Relaxed structures from a DFT study of CO adsorbed on α-cristobalite SiO2(101) with 4.9 Si-CH3 per nm²

They can include metastable forms and reference structures, such as a clean host or a free molecule. Learned potentials proposed many of the starting structures, and made any amorphous part.

A slab (C9H32O57Si32), relaxed in r2SCAN+rVV10 with the first 40 atoms held:
130
Lattice="12.8567 0 0 -2.0524 12.6918 0 0 0 26" pbc="T T F"
H 7.08 2.814 5
H 3.353 5.987 5
H -0.375 9.16 5
H 8.755 12.333 5
H 1.73 0.184 5.474
H 10.859 3.357 5.474
H 7.132 6.53 5.474
H 3.405 9.703 5.474
O 5.86 1.102 6.332
O 2.133 4.275 6.332
O 11.262 7.448 6.332
O 7.535 10.621 6.332
Si 6.589 2.542 6.355
Si 2.862 5.715 6.355
Si -0.866 8.888 6.355
Si 8.264 12.061 6.355
Si 2.254 0.294 6.843
O 9.267 0.518 6.773
Si 11.383 3.467 6.843
O 5.539 3.691 6.773
Si 7.656 6.64 6.843
O 1.812 6.864 6.773
Si 3.929 9.813 6.843
O 10.941 10.037 6.773
O 0 2.816 6.898
O 9.129 5.989 6.898
O 5.402 9.162 6.898
O 1.675 12.335 6.898
Si 5.232 0.017 7.345
O 2.383 1.84 7.29
Si 1.505 3.19 7.345
O 11.512 5.013 7.29
Si 10.634 6.363 7.345
O 7.785 8.186 7.29
Si 6.907 9.536 7.345
O 4.058 11.358 7.29
O 7.806 2.577 7.414
O 4.078 5.75 7.414
O 0.351 8.923 7.414
O 9.48 12.096 7.414
Si 9.103 1.72 7.841
Si 5.375 4.893 7.84
Si 1.649 8.066 7.843
Si 10.778 11.239 7.84
O 10.408 2.672 7.865
O 6.68 5.845 7.865
O 2.954 9.018 7.865
O -0.774 12.192 7.865
O 5.272 0.633 8.842
O 1.551 3.804 8.842
O 10.674 6.979 8.841
O 6.953 10.157 8.84
O 8.891 1.123 9.322
O 5.16 4.293 9.319
O 1.445 7.471 9.328
O 10.566 10.637 9.319
Si 4.737 0.364 10.34
Si 1.014 3.539 10.339
Si 10.14 6.712 10.338
O 5.654 8.457 10.341
Si 6.412 9.882 10.335
O 0.253 2.116 10.37
O 9.388 5.284 10.369
O 1.93 11.63 10.365
O 11.002 0.592 10.825
Si 9.539 1.274 10.792
O 3.708 1.532 10.768
O 7.274 3.763 10.818
Si 5.813 4.447 10.786
O -0.016 4.711 10.75
Si 2.085 7.625 10.802
O 9.108 7.877 10.762
O -0.181 10.109 10.828
Si -1.643 10.793 10.789
O 5.381 11.047 10.763
O 3.548 6.943 10.852
O 9.692 2.826 11.227
O 5.972 6.001 11.211
O 2.235 9.175 11.24
O -1.485 12.347 11.214
Si 12.492 0.981 11.348
Si 8.761 4.154 11.348
Si 5.049 7.333 11.341
O 5.951 0.395 11.412
O 2.223 3.571 11.416
O 11.354 6.749 11.409
O 7.618 9.905 11.417
Si 1.305 10.506 11.356
O 8.568 0.524 11.84
O 4.841 3.706 11.839
Si -0.188 5.897 11.846
O 1.111 6.871 11.848
O 10.236 10.053 11.837
Si 3.545 2.729 11.856
Si 8.945 9.071 11.853
Si 5.217 12.243 11.852
C 12.415 1.534 13.106
C 8.669 4.722 13.101
C 5.023 7.923 13.09
C 1.221 11.09 13.102
H 11.58 2.225 13.24
H 7.827 5.407 13.218
H 4.179 8.599 13.239
H 0.384 11.782 13.216
H 0.467 2.042 13.429
H 9.569 5.244 13.427
H 5.931 8.465 13.356
H 2.127 11.609 13.417
C 3.379 2.1 13.578
H 11.661 4.498 13.599
C -0.39 5.231 13.551
C 8.791 8.432 13.573
C 5.043 11.608 13.572
H 2.582 1.364 13.678
H 8.005 7.684 13.673
H 4.235 10.883 13.668
H 12.25 0.677 13.763
H 8.505 3.872 13.767
H 4.911 7.083 13.778
H 1.059 10.247 13.777
H 4.314 1.627 13.886
H 0.529 4.738 13.873
H 9.734 7.97 13.873
H 5.971 11.122 13.881
H 3.177 2.923 14.268
H -0.614 6.029 14.263
H 8.581 9.246 14.27
H 4.85 12.43 14.265
C 1.954 7.568 14.868
O 2.408 6.548 15.017

A slab (C9H32O57Si32), relaxed in r2SCAN+rVV10 with the first 40 atoms held:
130
Lattice="12.8567 0 0 -2.0524 12.6918 0 0 0 26" pbc="T T F"
H 7.08 2.814 5
H 3.353 5.987 5
H -0.375 9.16 5
H 8.755 12.333 5
H 1.73 0.184 5.474
H 10.859 3.357 5.474
H 7.132 6.53 5.474
H 3.405 9.703 5.474
O 5.86 1.102 6.332
O 2.133 4.275 6.332
O 11.262 7.448 6.332
O 7.535 10.621 6.332
Si 6.589 2.542 6.355
Si 2.862 5.715 6.355
Si -0.866 8.888 6.355
Si 8.264 12.061 6.355
Si 2.254 0.294 6.843
O 9.267 0.518 6.773
Si 11.383 3.467 6.843
O 5.539 3.691 6.773
Si 7.656 6.64 6.843
O 1.812 6.864 6.773
Si 3.929 9.813 6.843
O 10.941 10.037 6.773
O 0 2.816 6.898
O 9.129 5.989 6.898
O 5.402 9.162 6.898
O 1.675 12.335 6.898
Si 5.232 0.017 7.345
O 2.383 1.84 7.29
Si 1.505 3.19 7.345
O 11.512 5.013 7.29
Si 10.634 6.363 7.345
O 7.785 8.186 7.29
Si 6.907 9.536 7.345
O 4.058 11.358 7.29
O 7.806 2.577 7.414
O 4.078 5.75 7.414
O 0.351 8.923 7.414
O 9.48 12.096 7.414
Si 9.104 1.72 7.843
Si 5.375 4.893 7.84
Si 1.648 8.066 7.841
Si 10.777 11.239 7.84
O 10.408 2.672 7.865
O 6.68 5.846 7.865
O 2.953 9.018 7.865
O -0.774 12.191 7.865
O 5.273 0.633 8.841
O 1.552 3.811 8.84
O 10.673 6.98 8.842
O 6.953 10.15 8.841
O 8.899 1.126 9.329
O 5.164 4.291 9.319
O 1.436 7.468 9.322
O 10.562 10.638 9.319
Si 4.74 0.363 10.339
O 0.257 2.107 10.34
Si 1.013 3.533 10.335
Si 10.142 6.707 10.341
Si 6.418 9.882 10.339
O 9.391 5.279 10.363
O 5.66 8.459 10.367
O 1.938 11.627 10.368
O 11.004 0.597 10.849
Si 9.541 1.277 10.803
O 3.707 1.527 10.764
O 7.275 3.762 10.825
Si 5.813 4.446 10.788
O -0.021 4.696 10.766
O 3.549 6.936 10.821
Si 2.086 7.617 10.791
O 9.11 7.871 10.773
O -0.178 10.107 10.815
Si -1.64 10.79 10.786
O 5.386 11.052 10.754
O 9.689 2.826 11.245
O 5.97 5.998 11.216
O 2.239 9.168 11.228
O -1.483 12.343 11.214
Si 12.505 0.985 11.341
Si 5.039 7.325 11.346
Si 1.308 10.497 11.347
O 5.955 0.4 11.409
O 2.219 3.557 11.416
Si 8.762 4.159 11.355
O 11.357 6.739 11.41
O 7.628 9.915 11.414
O 8.569 0.52 11.848
O 4.838 3.703 11.836
O 1.117 6.865 11.839
O 10.247 10.046 11.838
Si 5.216 12.24 11.848
Si 3.545 2.723 11.853
Si -0.183 5.894 11.852
Si 8.948 9.072 11.857
C 12.478 1.578 13.088
C 8.674 4.75 13.099
C 4.96 7.883 13.103
C 1.215 11.067 13.1
H 11.636 2.257 13.232
H 7.848 5.457 13.201
H 4.121 8.569 13.234
H 0.377 11.757 13.215
H 0.531 2.116 13.356
H 9.586 5.254 13.42
H 5.865 8.398 13.424
H 2.118 11.583 13.428
C 3.391 2.085 13.574
C -0.358 5.261 13.573
C 8.78 8.45 13.581
H 4.214 10.842 13.606
C 5.015 11.579 13.555
H 2.603 1.34 13.677
H 11.692 4.535 13.669
H 7.977 7.721 13.687
H 12.36 0.74 13.778
H 8.49 3.913 13.776
H 4.799 7.028 13.764
H 1.044 10.218 13.766
H 4.333 1.622 13.874
H 0.57 4.775 13.883
H 9.711 7.969 13.89
H 5.938 11.094 13.881
H 3.184 2.901 14.27
H -0.552 6.083 14.265
H 8.587 9.277 14.268
H 4.786 12.379 14.262
C 9.392 1.252 14.871
O 9.858 0.238 15.026

A slab (C9H32O57Si32), relaxed in r2SCAN+rVV10 with the first 40 atoms held:
130
Lattice="12.8567 0 0 -2.0524 12.6918 0 0 0 26" pbc="T T F"
H 7.08 2.814 5
H 3.353 5.987 5
H -0.375 9.16 5
H 8.755 12.333 5
H 1.73 0.184 5.474
H 10.859 3.357 5.474
H 7.132 6.53 5.474
H 3.405 9.703 5.474
O 5.86 1.102 6.332
O 2.133 4.275 6.332
O 11.262 7.448 6.332
O 7.535 10.621 6.332
Si 6.589 2.542 6.355
Si 2.862 5.715 6.355
Si -0.866 8.888 6.355
Si 8.264 12.061 6.355
Si 2.254 0.294 6.843
O 9.267 0.518 6.773
Si 11.383 3.467 6.843
O 5.539 3.691 6.773
Si 7.656 6.64 6.843
O 1.812 6.864 6.773
Si 3.929 9.813 6.843
O 10.941 10.037 6.773
O 0 2.816 6.898
O 9.129 5.989 6.898
O 5.402 9.162 6.898
O 1.675 12.335 6.898
Si 5.232 0.017 7.345
O 2.383 1.84 7.29
Si 1.505 3.19 7.345
O 11.512 5.013 7.29
Si 10.634 6.363 7.345
O 7.785 8.186 7.29
Si 6.907 9.536 7.345
O 4.058 11.358 7.29
O 7.806 2.577 7.414
O 4.078 5.75 7.414
O 0.351 8.923 7.414
O 9.48 12.096 7.414
Si 9.104 1.72 7.843
Si 5.375 4.893 7.84
Si 1.648 8.066 7.841
Si 10.777 11.239 7.84
O 10.408 2.673 7.865
O 6.68 5.846 7.865
O 2.954 9.018 7.865
O -0.774 12.191 7.865
O 5.273 0.633 8.841
O 1.551 3.81 8.84
O 10.672 6.979 8.842
O 6.953 10.15 8.841
O 8.899 1.126 9.328
O 5.163 4.292 9.32
O 1.436 7.468 9.322
O 10.563 10.638 9.319
Si 4.74 0.363 10.339
O 0.257 2.108 10.344
Si 1.013 3.534 10.335
Si 10.142 6.708 10.342
Si 6.419 9.882 10.339
O 9.392 5.28 10.368
O 5.662 8.458 10.369
O 1.938 11.627 10.368
O 11.005 0.596 10.848
Si 9.541 1.275 10.802
O 3.707 1.527 10.765
O 7.275 3.762 10.823
Si 5.813 4.445 10.788
O -0.019 4.697 10.765
O 3.55 6.937 10.821
Si 2.087 7.618 10.791
O 9.111 7.872 10.775
O -0.177 10.107 10.815
Si -1.64 10.79 10.786
O 5.386 11.051 10.755
O 9.689 2.825 11.245
O 5.97 5.998 11.217
O 2.24 9.169 11.228
O -1.482 12.344 11.213
Si 12.505 0.984 11.342
Si 5.039 7.325 11.347
Si 1.309 10.497 11.347
O 5.956 0.4 11.409
O 2.22 3.559 11.416
Si 8.761 4.157 11.355
O 11.358 6.74 11.412
O 7.63 9.916 11.414
O 8.569 0.519 11.848
O 4.839 3.701 11.837
O 1.118 6.866 11.84
O 10.248 10.046 11.838
Si 5.216 12.24 11.848
Si 3.545 2.722 11.853
Si -0.181 5.895 11.853
Si 8.949 9.074 11.858
C 12.474 1.571 13.091
C 8.669 4.743 13.101
C 4.959 7.881 13.105
C 1.216 11.067 13.1
H 11.631 2.249 13.238
H 7.86 5.471 13.196
H 4.119 8.566 13.236
H 0.381 11.761 13.214
H 0.526 2.109 13.365
H 9.589 5.223 13.435
H 5.864 8.397 13.427
H 2.121 11.577 13.43
C 3.389 2.085 13.574
C -0.354 5.26 13.573
C 8.78 8.453 13.583
H 4.218 10.839 13.609
C 5.016 11.58 13.556
H 2.598 1.342 13.676
H 11.699 4.531 13.668
H 7.973 7.729 13.69
H 12.356 0.728 13.775
H 8.453 3.91 13.773
H 4.799 7.025 13.765
H 1.039 10.219 13.765
H 4.329 1.619 13.875
H 0.576 4.778 13.882
H 9.709 7.967 13.891
H 5.941 11.098 13.881
H 3.184 2.902 14.27
H -0.552 6.08 14.266
H 8.592 9.282 14.268
H 4.785 12.38 14.261
C 9.762 0.451 14.932
O 9.284 1.469 14.986

A slab (C9H32O57Si32), relaxed in r2SCAN+rVV10 with the first 40 atoms held:
130
Lattice="12.8567 0 0 -2.0524 12.6918 0 0 0 26" pbc="T T F"
H 7.08 2.814 5
H 3.353 5.987 5
H -0.375 9.16 5
H 8.755 12.333 5
H 1.73 0.184 5.474
H 10.859 3.357 5.474
H 7.132 6.53 5.474
H 3.405 9.703 5.474
O 5.86 1.102 6.332
O 2.133 4.275 6.332
O 11.262 7.448 6.332
O 7.535 10.621 6.332
Si 6.589 2.542 6.355
Si 2.862 5.715 6.355
Si -0.866 8.888 6.355
Si 8.264 12.061 6.355
Si 2.254 0.294 6.843
O 9.267 0.518 6.773
Si 11.383 3.467 6.843
O 5.539 3.691 6.773
Si 7.656 6.64 6.843
O 1.812 6.864 6.773
Si 3.929 9.813 6.843
O 10.941 10.037 6.773
O 0 2.816 6.898
O 9.129 5.989 6.898
O 5.402 9.162 6.898
O 1.675 12.335 6.898
Si 5.232 0.017 7.345
O 2.383 1.84 7.29
Si 1.505 3.19 7.345
O 11.512 5.013 7.29
Si 10.634 6.363 7.345
O 7.785 8.186 7.29
Si 6.907 9.536 7.345
O 4.058 11.358 7.29
O 7.806 2.577 7.414
O 4.078 5.75 7.414
O 0.351 8.923 7.414
O 9.48 12.096 7.414
Si 9.102 1.721 7.837
Si 5.376 4.892 7.843
Si 1.649 8.065 7.843
Si 10.778 11.237 7.838
O 10.41 2.67 7.867
O 6.68 5.846 7.864
O 2.953 9.019 7.864
O -0.777 12.194 7.867
O 5.28 0.64 8.839
O 1.527 3.802 8.843
O 10.682 6.99 8.835
O 6.959 10.157 8.839
O 8.882 1.124 9.318
O 5.174 4.29 9.323
O 1.446 7.467 9.324
O 10.571 10.621 9.314
Si 4.765 0.364 10.343
Si 10.187 6.709 10.345
Si 6.447 9.87 10.342
Si 1.066 3.568 10.374
O 9.473 5.264 10.379
O 5.714 8.436 10.365
O 1.964 11.627 10.359
O 0.327 2.13 10.455
O 11.027 0.588 10.758
Si 9.555 1.265 10.773
O 3.731 1.516 10.793
O 7.334 3.773 10.768
Si 5.858 4.431 10.78
O 0.026 4.716 10.815
O 3.584 6.938 10.791
Si 2.121 7.619 10.784
O 9.128 7.848 10.782
O -0.143 10.092 10.793
Si -1.611 10.755 10.771
O 5.404 11.019 10.784
O 9.726 2.802 11.238
O 5.996 5.982 11.223
O 2.283 9.174 11.209
O -1.465 12.315 11.194
Si 12.513 0.943 11.299
Si 8.808 4.145 11.344
Si 5.069 7.311 11.339
Si 1.342 10.492 11.333
O 5.994 0.389 11.399
O 2.336 3.634 11.365
O 11.414 6.783 11.393
O 7.671 9.916 11.404
O 8.618 0.492 11.834
O 4.935 3.653 11.846
O 10.286 10.018 11.838
Si 3.594 2.736 11.864
Si -0.145 5.929 11.886
O 1.167 6.887 11.855
Si 8.975 9.056 11.857
Si 5.248 12.229 11.855
C 8.685 4.71 13.094
C 4.97 7.883 13.09
C 1.238 11.062 13.083
C 12.397 1.374 13.156
H 7.884 5.447 13.184
H 4.156 8.603 13.194
H 0.468 11.831 13.177
H 5.888 8.363 13.431
H 2.175 11.491 13.441
H 9.607 5.166 13.455
C 3.38 2.13 13.585
O 0.139 2.338 13.603
C -0.365 5.37 13.621
C 8.799 8.443 13.584
C 5.083 11.619 13.585
H 10.536 0.481 13.708
H 2.51 1.485 13.689
H 8.441 3.869 13.748
H 11.721 4.608 13.721
H 7.996 7.715 13.689
H 0.97 10.231 13.739
H 4.287 10.883 13.694
H 4.758 7.04 13.752
H 4.269 1.578 13.896
H 9.729 7.963 13.898
H 6.017 11.146 13.896
H 9.867 12.123 13.905
C 11.581 0.465 14.036
H 0.562 4.931 13.993
H 3.245 2.971 14.268
H -0.624 6.221 14.257
H 8.602 9.27 14.271
H 4.882 12.446 14.269
H 11.655 0.764 15.082
